Relaxed point defects in Ag2HgGeSe4 (Pmn21)

Each is one defect in a periodic cell, named by the atoms that it adds and removes. Nearby atoms may have rearranged, and its site needn't be the most stable one. Unless it was free, the lattice is the bulk crystal's, which may come from another functional.

One Se vacancy (Ag12Ge6Hg6Se23, charge +2), relaxed in r2SCAN+rVV10:
47
Lattice="0 7.3279 -6.9627 8.1539 0 -6.9627 -8.1539 -7.3279 -6.9627" pbc="T T T"
Se 0.487 -0.706 -18.476
Ag -1.535 -1.948 -17.327
Ge -0.752 0.818 -17.263
Se 0.174 1.447 -15.206
Se 0.015 -6.023 -15.04
Se -2.078 -2.456 -14.786
Se -3.832 0.873 -14.822
Se 5.873 4.67 -14.696
Se 1.997 -2.447 -14.32
Ge -4.07 -1.333 -14.051
Ag -2.082 -4.95 -13.855
Ag 2.38 2.435 -13.87
Hg -0.195 -0.77 -13.797
Ag -1.832 2.286 -13.751
Se -4.355 -1.676 -11.665
Se 4.223 5.827 -11.567
Se 4.191 -1.334 -11.518
Se -2.119 -4.902 -11.258
Se 1.887 2.47 -11.31
Se -0.153 -0.935 -11.156
Se -1.916 2.51 -11.195
Se 6.255 2.679 -11.154
Hg -4.413 -6.446 -10.587
Hg -3.419 0.476 -10.624
Hg 4.129 1.143 -10.572
Ag 1.96 5.015 -10.466
Ge 0.017 1.325 -10.424
Ag -2.225 -2.403 -10.287
Ag 2.08 -1.791 -10.18
Ag -6.532 -2.459 -9.892
Se -0.002 1.551 -8.057
Se -4.087 0.804 -7.976
Se 2.204 4.801 -7.886
Se 4.104 0.913 -7.835
Se -2.215 -2.542 -7.703
Se 2.081 -2.406 -7.708
Ag -5.836 -4.954 -7.563
Hg -0.115 6.094 -7.364
Hg -0.187 -0.897 -7.164
Ge 4.059 -1.273 -6.989
Ge -4.115 -1.308 -6.934
Ag 2.207 2.359 -6.828
Ag -2.252 2.15 -6.697
Se 0.02 -0.852 -4.43
Se 1.824 2.555 -4.257
Ge -0.067 1.308 -3.507
Ag -1.83 -2.23 -3.266

One Se vacancy (Ag12Ge6Hg6Se23, charge -2), relaxed in r2SCAN+rVV10:
47
Lattice="0 7.3279 -6.9627 8.1539 0 -6.9627 -8.1539 -7.3279 -6.9627" pbc="T T T"
Se 0.034 -0.948 -18.333
Ge 0.01 1.218 -17.337
Se -0.011 -5.906 -15.035
Se 0.007 0.919 -15.022
Se 3.915 0.937 -14.86
Se -2.11 -2.528 -14.804
Se -3.966 0.925 -14.761
Se 5.924 4.79 -14.692
Ge -3.93 -1.296 -13.968
Ag -1.817 2.478 -13.968
Ag 1.835 2.448 -13.907
Ag -2.168 -4.961 -13.707
Hg 0.153 -1.959 -12.873
Se 3.937 -1.435 -11.66
Se -3.788 -1.477 -11.567
Se 3.884 5.881 -11.625
Se 1.719 2.29 -11.291
Se -1.892 2.546 -11.329
Se 1.899 -4.891 -11.19
Se 6.232 2.499 -11.207
Se -1.86 -4.788 -11.136
Hg -3.997 1.06 -10.69
Hg 4.004 1.065 -10.734
Hg -3.932 -6.35 -10.553
Ag 1.542 -2.156 -10.493
Ag -1.236 -1.551 -10.505
Ag -6.063 -2.223 -10.416
Ge -0.219 0.951 -10.399
Ag 6.099 5.119 -10.419
Ag 1.813 4.742 -10.279
Se -2.053 -2.315 -7.967
Se 0.002 1.729 -8.048
Se -5.886 -2.555 -7.862
Se 2.043 -2.364 -7.882
Se 4.1 0.91 -7.91
Se 2.236 4.867 -7.687
Ge -4.063 -1.276 -7.106
Ge 4.009 -1.268 -7.057
Hg -0.028 6.284 -7.127
Hg -0.058 -0.68 -7.035
Ag -5.963 -5.025 -6.823
Ag -2.27 2.207 -6.812
Ag 2.247 2.335 -6.761
Se -0.031 -0.951 -4.306
Se 1.933 2.449 -4.191
Ge -0.003 1.269 -3.493
Ag -2.101 -2.291 -3.352

One Se vacancy (Ag12Ge6Hg6Se23, charge +1, atomic moments summing to 0.7 μB), loosely relaxed in r2SCAN+rVV10:
47
Lattice="0 7.3279 -6.9627 8.1539 0 -6.9627 -8.1539 -7.3279 -6.9627" pbc="T T T"
Se 0.508 -0.582 -18.439
Ag -1.532 -2.088 -17.344
Ge -1.078 0.608 -17.079
Se 0.223 1.513 -15.235
Se 0 -6.076 -15.067
Se -3.851 0.882 -14.842
Se -2.028 -2.443 -14.739
Se 5.911 4.708 -14.704
Se 1.986 -2.436 -14.364
Ge -4.039 -1.326 -14.059
Ag -2.068 -4.951 -13.868
Hg -0.166 -0.645 -13.815
Ag -1.8 2.222 -13.757
Ag 2.364 2.42 -13.831
Se -4.371 -1.648 -11.681
Se 4.23 5.909 -11.564
Se 4.171 -1.392 -11.542
Se -2.025 -4.856 -11.291
Se 1.914 2.466 -11.268
Se -0.159 -0.933 -11.165
Se -1.91 2.502 -11.196
Se 6.227 2.603 -11.175
Hg -4.303 -6.246 -10.721
Hg -3.417 0.466 -10.599
Hg 4.123 1.065 -10.546
Ag 2.006 5.03 -10.466
Ge 0.024 1.321 -10.429
Ag -2.258 -2.402 -10.294
Ag 2.061 -1.8 -10.181
Ag -6.619 -2.413 -9.938
Se 0.009 1.526 -8.059
Se -4.083 0.802 -7.964
Se 2.213 4.835 -7.893
Se 4.1 0.917 -7.826
Se -2.211 -2.577 -7.708
Se 2.11 -2.42 -7.709
Ag -5.873 -4.951 -7.605
Hg -0.179 -0.932 -7.184
Hg -0.082 6.087 -7.067
Ge -4.116 -1.332 -6.966
Ge 4.078 -1.275 -6.98
Ag 2.208 2.402 -6.846
Ag -2.241 2.188 -6.745
Se 0.035 -0.889 -4.449
Se 1.765 2.58 -4.281
Ge -0.069 1.266 -3.516
Ag -1.835 -2.239 -3.284

One Se vacancy (Ag12Ge6Hg6Se23, charge -1, atomic moments summing to 0.7 μB), loosely relaxed in r2SCAN+rVV10:
47
Lattice="0 7.3279 -6.9627 8.1539 0 -6.9627 -8.1539 -7.3279 -6.9627" pbc="T T T"
Se 0.042 -0.932 -18.334
Ge 0 1.237 -17.347
Se -0.012 -5.904 -15.039
Se -0.021 0.921 -15.031
Se -3.957 0.918 -14.759
Se 3.896 0.965 -14.839
Se -2.086 -2.529 -14.736
Se 5.933 4.786 -14.696
Ag -1.816 2.5 -13.966
Ge -3.95 -1.293 -13.945
Ag 1.786 2.441 -13.907
Ag -2.188 -4.999 -13.712
Hg 0.129 -1.81 -12.976
Se 3.941 -1.446 -11.656
Se 3.944 5.889 -11.602
Se -3.824 -1.48 -11.543
Se 1.749 2.296 -11.289
Se -1.879 2.505 -11.319
Se 1.883 -4.857 -11.199
Se 6.231 2.498 -11.223
Se -1.851 -4.751 -11.145
Hg 4.034 1.037 -10.703
Hg -3.944 -6.317 -10.553
Hg -4.014 1.05 -10.646
Ag 1.528 -2.16 -10.533
Ag -1.237 -1.511 -10.545
Ag -6.1 -2.251 -10.376
Ge -0.161 0.981 -10.439
Ag 6.162 5.089 -10.369
Ag 1.871 4.78 -10.297
Se 0.005 1.631 -8.07
Se -2.105 -2.317 -8.001
Se 2.051 -2.392 -7.896
Se 4.086 0.892 -7.903
Se -5.948 -2.54 -7.804
Se 2.241 4.852 -7.696
Ge -4.079 -1.25 -7.095
Hg -0.022 6.291 -7.125
Ge 4.012 -1.29 -7.045
Hg -0.054 -0.769 -7.017
Ag -5.951 -5.047 -6.832
Ag -2.239 2.206 -6.838
Ag 2.232 2.328 -6.777
Se -0.019 -0.961 -4.304
Se 1.924 2.457 -4.208
Ge -0.008 1.268 -3.493
Ag -2.084 -2.289 -3.35

One Ag vacancy (Ag11Ge6Hg6Se24, charge -1), relaxed in r2SCAN+rVV10:
47
Lattice="0 7.3279 -6.9627 8.1539 0 -6.9627 -8.1539 -7.3279 -6.9627" pbc="T T T"
Se 0.037 -0.922 -18.28
Ge 0.034 1.296 -17.459
Se -0.04 1.454 -15.064
Se -2.141 -2.52 -14.67
Se -4.39 0.938 -14.679
Se 6.04 4.863 -14.673
Se 2.197 -2.621 -14.607
Hg 0.089 -1.029 -14.188
Ge -4.067 -1.273 -13.967
Ag -1.934 -5.144 -13.854
Ag -2.299 2.198 -13.855
Ag 2.144 2.337 -13.798
Se -4.102 -1.447 -11.569
Se 4.017 -1.424 -11.581
Se 4.043 5.917 -11.562
Se 1.831 -4.861 -11.482
Se 0.028 -0.926 -11.367
Se -1.922 -4.867 -11.253
Se -1.909 2.495 -11.263
Se 1.904 2.479 -11.216
Se 6.267 2.523 -11.214
Hg -4.166 1.072 -10.735
Hg 4.134 1.015 -10.626
Ge -0.012 1.253 -10.502
Hg -4.028 -6.325 -10.387
Ag 1.872 -2.481 -10.329
Ag -1.935 -2.303 -10.319
Ag 1.891 5.002 -10.287
Ag 6.195 5.089 -10.276
Ag -6.235 -2.357 -10.202
Se -7.857 -5.786 -8.091
Se 0.007 1.43 -8.113
Se -4.105 0.901 -7.911
Se 4.123 0.932 -7.858
Se -2.179 -2.524 -7.73
Se 2.197 -2.463 -7.737
Se 2.162 4.832 -7.717
Hg -0.045 -1.009 -7.132
Hg 0.001 6.464 -7.127
Ge -4.111 -1.277 -7.019
Ge 4.107 -1.247 -6.981
Ag -2.161 2.288 -6.829
Ag 2.172 2.327 -6.843
Se -0.015 -0.894 -4.363
Se 1.933 2.468 -4.283
Ge 0.026 1.295 -3.479
Ag -1.992 -2.285 -3.342

One Hg vacancy (Ag12Ge6Hg5Se24, charge -2), relaxed in r2SCAN+rVV10:
47
Lattice="0 7.3279 -6.9627 8.1539 0 -6.9627 -8.1539 -7.3279 -6.9627" pbc="T T T"
Se 0.002 -0.908 -18.312
Ge 0.019 1.274 -17.426
Se 0.054 -5.9 -15.083
Se -0.019 1.461 -15.051
Se -4.106 0.869 -14.859
Se 5.988 4.804 -14.766
Se -2.161 -2.507 -14.688
Se 2.134 -2.463 -14.682
Se 4.055 0.917 -14.722
Ge -4.089 -1.298 -13.956
Hg -0.014 -0.948 -14
Ag -2.112 -5.059 -13.798
Ag -2.243 2.405 -13.828
Ag 2.157 2.477 -13.821
Se -4.091 -1.403 -11.565
Se 4.026 5.851 -11.581
Se 4.056 -1.483 -11.546
Se 0.009 -0.924 -11.327
Se 6.261 2.503 -11.259
Se -1.881 -4.803 -11.219
Se 1.938 -4.849 -11.182
Se -1.852 2.512 -11.222
Se 1.906 2.473 -11.187
Hg -4.039 -6.333 -10.698
Hg 4.111 0.987 -10.595
Hg -3.961 1.047 -10.479
Ge 0.02 1.253 -10.361
Ag -6.237 -2.343 -10.302
Ag 6.182 5.031 -10.31
Ag 1.701 5.055 -10.339
Ag 1.921 -2.304 -10.169
Ag -1.979 -2.243 -10.193
Se -0.012 0.895 -8.069
Se 4.064 0.906 -7.829
Se 2.168 4.793 -7.763
Se -2.091 -2.423 -7.644
Se 2.034 -2.358 -7.62
Hg -0.038 6.299 -7.186
Ge -4.032 -1.327 -6.99
Ge 4.031 -1.327 -7.033
Ag 1.896 2.24 -6.935
Ag -1.907 2.257 -6.923
Ag -5.954 -4.97 -6.796
Se 0.035 -0.795 -4.666
Se 1.925 2.493 -4.302
Ge 0.02 1.237 -3.559
Ag -1.755 -2.176 -3.417

One Hg vacancy (Ag12Ge6Hg5Se24, charge -1, atomic moments summing to 0.7 μB), relaxed in r2SCAN+rVV10:
47
Lattice="0 7.3279 -6.9627 8.1539 0 -6.9627 -8.1539 -7.3279 -6.9627" pbc="T T T"
Se 0.001 -0.918 -18.299
Ge 0.012 1.271 -17.432
Se 0.025 -5.891 -15.076
Se 0.001 1.458 -15.052
Se -4.114 0.883 -14.852
Se 5.996 4.803 -14.757
Se -2.174 -2.511 -14.688
Se 2.156 -2.445 -14.685
Se 4.071 0.935 -14.712
Hg -0.024 -0.964 -14.008
Ge -4.092 -1.288 -13.949
Ag -2.154 -5.066 -13.804
Ag -2.228 2.4 -13.845
Ag 2.151 2.489 -13.819
Se -4.088 -1.403 -11.56
Se 4.022 5.847 -11.566
Se 4.055 -1.479 -11.534
Se 0.008 -0.946 -11.323
Se 6.273 2.509 -11.275
Se -1.884 -4.803 -11.224
Se 1.928 -4.849 -11.195
Se -1.869 2.511 -11.231
Se 1.904 2.473 -11.186
Hg -4.036 -6.334 -10.683
Hg 4.133 1.003 -10.615
Hg -3.986 1.048 -10.487
Ge 0 1.243 -10.403
Ag 1.705 5.055 -10.356
Ag -6.225 -2.346 -10.306
Ag 6.18 5.029 -10.309
Ag -1.98 -2.256 -10.19
Ag 1.925 -2.334 -10.169
Se 0.05 0.934 -8.078
Se 4.03 0.884 -7.838
Se 2.161 4.808 -7.774
Se -2.058 -2.403 -7.638
Se 2.02 -2.349 -7.613
Hg -0.029 6.31 -7.155
Ge 4.037 -1.352 -7.012
Ge -4.009 -1.323 -6.976
Ag -1.888 2.241 -6.953
Ag 1.939 2.272 -6.905
Ag -5.976 -4.952 -6.811
Se 0.015 -0.807 -4.663
Se 1.921 2.486 -4.281
Ge 0.006 1.221 -3.552
Ag -1.771 -2.195 -3.417

One Ge vacancy (Ag12Ge5Hg6Se24, charge -4), loosely relaxed in r2SCAN+rVV10:
47
Lattice="0 7.3279 -6.9627 8.1539 0 -6.9627 -8.1539 -7.3279 -6.9627" pbc="T T T"
Se 0.023 -0.599 -18.147
Se -0.022 1.467 -15.3
Se 0.03 -6.076 -15.05
Se 4.004 0.913 -14.883
Se -4.136 0.916 -14.816
Se -2.138 -2.459 -14.713
Se 2.102 -2.415 -14.727
Se 5.981 4.816 -14.742
Ge -4.057 -1.278 -13.969
Hg -0.052 -0.649 -13.907
Ag 1.903 2.22 -13.773
Ag -2.055 -4.965 -13.742
Ag -1.951 2.114 -13.743
Se -4.177 -1.35 -11.588
Se 4.058 -1.389 -11.603
Se 4.172 5.893 -11.549
Se -1.598 -4.87 -11.243
Se 1.645 -4.887 -11.183
Se -0.087 -0.942 -11.167
Se -1.879 2.521 -11.18
Se 1.951 2.484 -11.186
Se 6.307 2.498 -11.227
Hg -4.318 1.241 -10.881
Hg -3.664 -6.192 -10.623
Hg 4.169 1.022 -10.56
Ag 1.919 -2.463 -10.474
Ag -2.16 -2.505 -10.383
Ag -6.494 -2.388 -10.418
Ge 0.014 1.295 -10.44
Ag 1.96 5.093 -10.377
Ag 6.493 5.043 -10.347
Se 0.01 1.388 -8.041
Se 2.23 -2.535 -7.79
Se 4.116 0.908 -7.818
Se 2.193 4.83 -7.81
Se -2.245 -2.591 -7.745
Hg -0.036 -1.165 -7.306
Ge -4.126 -1.256 -7.053
Ge 4.092 -1.296 -6.959
Ag -2.231 2.283 -6.844
Ag 2.163 2.359 -6.803
Ag -6.029 -4.903 -6.729
Hg 0.037 6.13 -6.642
Se 0.015 -0.893 -4.476
Se 2.012 2.398 -4.21
Ge 0.068 1.252 -3.472
Ag -1.933 -2.237 -3.377

One Ge vacancy (Ag12Ge5Hg6Se24, charge -3, atomic moments summing to 0.7 μB), loosely relaxed in r2SCAN+rVV10:
47
Lattice="0 7.3279 -6.9627 8.1539 0 -6.9627 -8.1539 -7.3279 -6.9627" pbc="T T T"
Se 0.028 -0.542 -18.166
Ag -1.666 -2.261 -17.285
Se -0.008 1.496 -15.345
Se -0.008 -6.059 -15.064
Se 3.984 0.894 -14.856
Se -4.109 0.922 -14.799
Se -2.097 -2.429 -14.697
Se 2.084 -2.42 -14.716
Se 6.012 4.814 -14.738
Ge -4.048 -1.278 -13.965
Hg -0.019 -0.593 -13.901
Ag -1.928 2.131 -13.766
Ag 1.884 2.23 -13.773
Ag -2.099 -4.953 -13.742
Se -4.187 -1.356 -11.581
Se 4.017 -1.443 -11.576
Se 4.198 5.899 -11.556
Se 1.676 -4.973 -11.253
Se -1.642 -4.862 -11.245
Se -0.093 -0.973 -11.187
Se -1.87 2.505 -11.193
Se 1.946 2.461 -11.188
Se 6.305 2.499 -11.243
Hg -4.237 1.219 -10.815
Hg -3.714 -6.177 -10.624
Hg 4.174 0.999 -10.567
Ag -2.178 -2.506 -10.368
Ag 1.889 -2.518 -10.405
Ag -6.497 -2.333 -10.416
Ge 0.021 1.261 -10.433
Ag 1.991 5.066 -10.377
Se 0.016 1.395 -8.043
Se 2.221 -2.54 -7.754
Se 4.104 0.905 -7.829
Se 2.201 4.836 -7.802
Se -2.238 -2.589 -7.737
Hg -0.049 -1.138 -7.283
Ge -4.128 -1.284 -7.032
Ge 4.116 -1.299 -6.971
Ag -2.236 2.271 -6.86
Ag -6.065 -4.91 -6.82
Ag 2.172 2.365 -6.791
Hg 0.044 6.18 -6.684
Se 0.037 -0.907 -4.464
Se 1.987 2.437 -4.201
Ge 0.061 1.249 -3.491
Ag -1.928 -2.237 -3.383

One interstitial Se atom (Ag12Ge6Hg6Se25, charge -2), loosely relaxed in r2SCAN+rVV10:
49
Lattice="0 7.3279 -6.9627 8.1539 0 -6.9627 -8.1539 -7.3279 -6.9627" pbc="T T T"
Se 0.213 -1.031 -18.145
Ge 0.026 1.287 -17.548
Se -4.038 0.935 -15.19
Se 0.037 1.497 -15.128
Se 0.052 -6.018 -15.027
Se -2.086 -2.347 -14.859
Se 2.225 -2.26 -14.834
Se 6.056 4.855 -14.666
Hg -0.024 -0.891 -14.014
Ag 2.21 2.321 -14.024
Ag -1.939 -4.771 -13.889
Ge -4.06 -1.301 -13.838
Ag -2.215 2.211 -13.825
Se -4.667 0.418 -12.281
Se -4.127 -3.022 -12.057
Se 3.964 5.94 -11.641
Se 3.764 -1.526 -11.454
Se 1.871 2.406 -11.397
Se -1.927 -4.96 -11.288
Se 1.751 -4.656 -11.33
Se -0.404 -0.866 -11.305
Se -1.968 2.527 -11.225
Se 6.06 2.492 -11.091
Hg -4.367 -6.151 -10.8
Hg 3.962 0.946 -10.473
Ge -0.068 1.355 -10.531
Ag 1.783 4.944 -10.536
Ag 6.132 5.191 -10.462
Ag -5.511 -1.683 -10.389
Ag 1.415 -2.322 -10.251
Ag -2.455 -2.324 -10.241
Hg -3.629 0.511 -9.946
Se 0.304 1.442 -8.149
Se 2.195 4.941 -7.973
Se 2.186 -2.45 -7.783
Se 4.185 0.94 -7.8
Se -2.138 -2.502 -7.667
Se -3.732 0.979 -7.417
Ag -5.898 -4.817 -7.059
Hg -0.007 -0.937 -7.091
Ge 4.114 -1.283 -7.024
Hg 0.155 6.269 -6.866
Ge -4.04 -1.305 -6.819
Ag 2.403 2.577 -6.767
Ag -1.571 2.47 -6.679
Se -0.26 -0.993 -4.385
Se 1.511 2.552 -4.29
Ge -0.186 1.191 -3.47
Ag -2.207 -2.373 -3.304

One interstitial Se atom (Ag12Ge6Hg6Se25, charge -1, atomic moments summing to 0.7 μB), relaxed in r2SCAN+rVV10:
49
Lattice="0 7.3279 -6.9627 8.1539 0 -6.9627 -8.1539 -7.3279 -6.9627" pbc="T T T"
Se -0.067 -1.058 -18.151
Ge -0.409 1.199 -17.495
Se -3.771 0.831 -15.269
Se 0.187 1.443 -15.164
Se -2.216 -2.464 -14.73
Se 2.15 -2.165 -14.738
Se 6.06 4.833 -14.705
Ag 2.401 2.328 -14.051
Hg -0.311 -0.843 -13.941
Ge -4.155 -1.177 -13.84
Ag -2.03 2.169 -13.821
Ag -1.891 -4.88 -13.735
Se -5.19 0.968 -12.081
Se 1.167 -4.769 -11.764
Se -4.302 -2.543 -11.771
Se 3.915 5.848 -11.651
Se 4.025 -1.636 -11.434
Se 2 2.299 -11.409
Se -2.245 -4.789 -11.163
Se -0.132 -1.007 -11.233
Se -1.796 2.404 -11.246
Se 6.074 2.418 -11.112
Hg -4.549 -6.3 -10.932
Ge 0.103 1.237 -10.501
Ag 1.748 4.747 -10.454
Ag 1.812 -2.631 -10.41
Hg 4.029 0.806 -10.406
Ag -2.35 -2.011 -10.251
Ag 5.974 4.998 -10.316
Ag -5.806 -1.194 -10.188
Hg -3.661 0.781 -9.982
Se 0.379 1.381 -8.119
Se -8.023 -5.976 -8.04
Ag -5.607 -4.728 -7.916
Se 2.164 4.918 -7.911
Se 2.184 -2.486 -7.844
Se -2.153 -2.571 -7.7
Se 4.207 0.928 -7.745
Se -3.596 0.932 -7.391
Hg -0.072 -1.014 -7.156
Ge 4.108 -1.328 -7.044
Hg 0.106 6.272 -6.88
Ge -4.014 -1.339 -6.826
Ag -1.442 2.526 -6.665
Ag 2.401 2.575 -6.68
Se -0.058 -0.94 -4.429
Se 1.572 2.652 -4.184
Ge -0.152 1.209 -3.442
Ag -1.872 -2.447 -3.35

One interstitial Ag atom (Ag13Ge6Hg6Se24, charge +1), relaxed in r2SCAN+rVV10:
49
Lattice="0 7.3279 -6.9627 8.1539 0 -6.9627 -8.1539 -7.3279 -6.9627" pbc="T T T"
Se 0.041 -0.931 -18.299
Ge 0.014 1.218 -17.374
Se 0 -5.89 -15.068
Se 0.047 1.44 -15.006
Se -3.996 0.919 -14.779
Se 3.957 0.895 -14.825
Se -2.195 -2.563 -14.66
Se 5.952 4.805 -14.685
Se 2.176 -2.553 -14.632
Hg -0.048 -1.005 -14.207
Ge -4.075 -1.261 -13.901
Ag -2.078 2.401 -13.772
Ag -2.15 -5.143 -13.683
Ag 2.155 2.422 -13.692
Ag 0.018 -3.515 -12.571
Se 4.011 -1.462 -11.553
Se 4.124 5.842 -11.565
Se -4.084 -1.509 -11.521
Se 0.115 -0.76 -11.384
Se 6.235 2.513 -11.22
Se -1.878 2.592 -11.205
Se -1.929 -4.882 -11.101
Se 1.973 -4.943 -11.13
Se 1.966 2.567 -11.132
Hg -3.777 0.895 -10.559
Hg 4.116 0.992 -10.621
Hg -4.293 -6.438 -10.533
Ag -1.778 -2.225 -10.396
Ge 0.041 1.39 -10.423
Ag 1.826 -2.402 -10.295
Ag 6.285 5.031 -10.257
Ag -6.262 -2.344 -10.222
Ag 1.946 5.098 -10.249
Se -0.034 1.535 -8.048
Se 4.044 0.919 -7.857
Se -2.166 -2.453 -7.794
Se 2.141 -2.451 -7.715
Se 2.169 4.885 -7.692
Hg -0.034 -0.926 -7.159
Hg -0.079 6.319 -7.154
Ge -4.072 -1.272 -6.967
Ge 4.064 -1.254 -6.986
Ag -5.991 -5.127 -6.766
Ag -2.262 2.266 -6.812
Ag 2.161 2.373 -6.825
Se 0.016 -0.913 -4.394
Se 1.878 2.508 -4.254
Ge -0.025 1.267 -3.536
Ag -1.974 -2.179 -3.31

One interstitial Hg atom (Ag12Ge6Hg7Se24, charge +2), loosely relaxed in r2SCAN+rVV10:
49
Lattice="0 7.3279 -6.9627 8.1539 0 -6.9627 -8.1539 -7.3279 -6.9627" pbc="T T T"
Se -0.079 -0.614 -18.53
Ge -0.24 1.476 -17.408
Se -0.058 -6.07 -15.062
Se -0.072 1.435 -15.032
Se -2.119 -2.57 -14.867
Se -4.215 0.84 -14.813
Se 3.715 0.757 -14.837
Se 2.147 -2.646 -14.673
Se 5.843 4.641 -14.658
Hg -0.002 -1.057 -14.231
Ge -4.058 -1.406 -14.136
Ag -2.292 2.299 -13.916
Ag 1.985 2.535 -13.802
Ag -2.084 -4.991 -13.731
Se -4.176 -1.806 -11.741
Se 4.185 5.986 -11.556
Se 4.137 -1.598 -11.532
Se 0.001 -0.866 -11.41
Hg -5.452 0.321 -11.394
Se -1.676 2.535 -11.383
Se 2.196 2.435 -11.253
Se 6.26 2.458 -11.302
Se -2.109 -4.605 -11.171
Se 1.749 -4.678 -11.11
Hg -4.193 -6.228 -10.62
Ge 0.254 1.334 -10.573
Hg 4.29 0.84 -10.529
Ag 2.018 5.011 -10.472
Ag 6.428 5.015 -10.471
Ag -6.817 -2.269 -10.156
Ag -2.023 -2.004 -10.236
Ag 1.954 -1.996 -10.198
Hg -2.84 0.75 -9.891
Se -0.069 1.582 -8.19
Se 2.195 4.695 -7.905
Se 4.092 0.947 -7.829
Se -2.14 -2.449 -7.714
Se 2.093 -2.344 -7.682
Hg -0.082 6.025 -7.601
Hg -0.038 -0.774 -7.056
Ge 4.076 -1.229 -6.971
Ge -4.127 -1.403 -6.937
Ag -2.408 2.038 -6.839
Ag 2.089 2.253 -6.793
Ag -6.134 -5.117 -6.722
Se 0.018 -0.924 -4.379
Se 1.82 2.585 -4.245
Ge -0.004 1.271 -3.523
Ag -1.826 -2.371 -3.246

One interstitial Hg atom (Ag12Ge6Hg7Se24, charge +1, atomic moments summing to 0.7 μB), relaxed in r2SCAN+rVV10:
49
Lattice="0 7.3279 -6.9627 8.1539 0 -6.9627 -8.1539 -7.3279 -6.9627" pbc="T T T"
Se -0.041 -0.653 -18.545
Ge -0.221 1.432 -17.418
Se -0.028 -6.045 -15.07
Se -0.166 1.436 -15.04
Se -2.139 -2.598 -14.911
Se -4.182 0.816 -14.801
Se 2.118 -2.649 -14.656
Se 3.642 0.818 -14.647
Se 5.791 4.632 -14.631
Ge -4.085 -1.452 -14.161
Hg -0.031 -1.061 -14.243
Ag -2.087 -5.013 -13.77
Ag -2.335 2.352 -13.822
Ag 1.845 2.54 -13.734
Se -4.172 -1.923 -11.81
Se 4.16 -1.711 -11.519
Se 0.089 -0.818 -11.457
Se 4.161 6.015 -11.541
Se -1.554 2.728 -11.39
Hg -5.316 0.286 -11.287
Se 6.23 2.439 -11.301
Se -2.059 -4.622 -11.208
Se 2.246 2.434 -11.192
Se 1.77 -4.724 -11.1
Hg -4.183 -6.188 -10.596
Hg 4.276 0.734 -10.57
Ge 0.24 1.389 -10.601
Ag 1.988 5.001 -10.515
Ag 6.428 5.003 -10.519
Ag -1.946 -1.989 -10.327
Ag 1.957 -2.036 -10.175
Ag -6.747 -2.236 -10.15
Hg -2.805 0.757 -9.874
Se -0.021 1.569 -8.193
Se 4.084 0.922 -7.851
Se 2.139 4.707 -7.942
Se -2.231 -2.444 -7.78
Se 2.036 -2.348 -7.65
Hg -0.135 6.042 -7.591
Hg -0.171 -0.818 -7.121
Ge 4.025 -1.233 -6.951
Ge -4.18 -1.364 -6.914
Ag -2.323 1.985 -6.877
Ag 2.122 2.282 -6.795
Ag -6.091 -5.143 -6.71
Se 0.029 -0.873 -4.426
Se 1.824 2.62 -4.251
Ge -0.002 1.302 -3.534
Ag -1.734 -2.249 -3.16

One interstitial Ge atom (Ag12Ge7Hg6Se24, charge +2), loosely relaxed in r2SCAN+rVV10:
49
Lattice="0 7.3279 -6.9627 8.1539 0 -6.9627 -8.1539 -7.3279 -6.9627" pbc="T T T"
Se 0.05 -0.931 -18.362
Ge 0.044 1.178 -17.379
Se 0.017 -5.963 -15.119
Se 0.077 1.481 -15.033
Se 3.838 0.881 -14.892
Se -4.013 0.952 -14.758
Se -2.169 -2.5 -14.716
Se 5.912 4.772 -14.719
Hg 0.03 -0.999 -14.334
Ge -4.075 -1.259 -13.922
Ag -2.086 -5.041 -13.821
Ag -2.039 2.414 -13.799
Ag 2.153 2.534 -13.662
Ge 0.018 -3.575 -12.431
Se -4.013 -1.567 -11.553
Se 3.922 -1.504 -11.612
Se 4.23 5.843 -11.622
Se 0.096 -0.705 -11.458
Se 6.187 2.468 -11.284
Se 1.984 -4.956 -11.175
Se -1.868 -4.885 -11.191
Se -1.861 2.617 -11.232
Se 1.993 2.589 -11.11
Hg 4.09 0.92 -10.634
Hg -3.536 0.762 -10.513
Hg -4.644 -6.662 -10.393
Ag -1.673 -2.279 -10.363
Ge 0.058 1.435 -10.423
Ag 1.677 -2.427 -10.322
Ag -6.234 -2.346 -10.344
Ag 6.358 4.941 -10.304
Ag 2.04 5.161 -10.304
Se -0.076 1.59 -8.058
Se 4.084 0.96 -7.878
Se -5.94 -2.551 -7.793
Se -2.123 -2.428 -7.793
Se 2.119 -2.386 -7.766
Se 2.19 4.872 -7.733
Hg -0.097 6.23 -7.237
Hg -0.032 -0.846 -7.115
Ge -4.065 -1.273 -7.022
Ge 4.063 -1.225 -7.043
Ag -2.371 2.203 -6.875
Ag 2.156 2.35 -6.872
Ag -6.033 -5.034 -6.838
Se -0.01 -0.958 -4.382
Se 1.842 2.482 -4.306
Ge -0.074 1.253 -3.588
Ag -2.072 -2.144 -3.333
